Relaxed crystal structures

HoPdAl (Pnma), relaxed in r2SCAN:
{"group": "Pnma", "cell": {"a": 6.836, "b": 4.413, "c": 7.722}, "sites": [["Ho", "4c", 0.0341, 0.25, 0.1797], ["Pd", "4c", 0.2696, 0.25, 0.8811], ["Al", "4c", 0.1417, 0.25, 0.5617]]}

YPdGa (Pnma), relaxed in PBEsol:
{"group": "Pnma", "cell": {"a": 6.881, "b": 4.426, "c": 7.509}, "sites": [["Y", "4c", 0.0154, 0.25, 0.1992], ["Pd", "4c", 0.2872, 0.25, 0.9068], ["Ga", "4c", 0.179, 0.25, 0.5786]]}

HoPdGa (Pnma), relaxed in PBEsol:
{"group": "Pnma", "cell": {"a": 6.76, "b": 4.405, "c": 7.542}, "sites": [["Ho", "4c", 0.0171, 0.25, 0.1983], ["Pd", "4c", 0.2788, 0.25, 0.9036], ["Ga", "4c", 0.1748, 0.25, 0.5759]]}
